Relaxed crystal structures

Cs2Ba(O2)2 (Ibam), relaxed in r2SCAN:
{"group": "Ibam", "cell": {"a": 7.295, "b": 11.459, "c": 7.433}, "sites": [["Ba", "4a", 0, 0, 0.25], ["Cs", "8g", 0, 0.3395, 0.25], ["O", "8j", 0.2642, 0.0227, 0], ["O", "8j", 0.163, 0.1367, 0]]}

Cs2Ba(O2)2 (Fddd), relaxed in r2SCAN:
{"group": "Fddd", "origin": 1, "cell": {"a": 7.833, "b": 13.443, "c": 13.643}, "sites": [["Ba", "8a", 0, 0, 0], ["Cs", "16f", 0, 0.2895, 0], ["O", "32h", 0.2075, 0.1225, 0.0977]]}

Rb2Ba(O2)2 (Fddd), relaxed in r2SCAN:
{"group": "Fddd", "origin": 1, "cell": {"a": 7.14, "b": 13.582, "c": 13.683}, "sites": [["Ba", "8a", 0, 0, 0], ["Rb", "16f", 0, 0.2757, 0], ["O", "32h", 0.2178, 0.1225, 0.0995]]}

Cs2Ba(O2)2 (I-42d), relaxed in r2SCAN:
{"group": "I-42d", "cell": {"a": 7.351, "c": 11.982}, "sites": [["Ba", "4a", 0, 0, 0], ["Cs", "8c", 0, 0, 0.3458], ["O", "16e", 0.1612, 0.3093, 0.0749]]}

Rb2Ba(O2)2 (I-42d), relaxed in r2SCAN:
{"group": "I-42d", "cell": {"a": 7.136, "c": 11.293}, "sites": [["Ba", "4a", 0, 0, 0], ["Rb", "8c", 0, 0, 0.3477], ["O", "16e", 0.1814, 0.3109, 0.0713]]}

Cs2Ba(O2)2 (I-42d), relaxed in r2SCAN:
{"group": "I-42d", "cell": {"a": 9.437, "c": 7.205}, "sites": [["Cs", "8d", 0.3532, 0.25, 0.125], ["Ba", "4a", 0, 0, 0], ["O", "16e", 0.0555, 0.2211, 0.222]]}
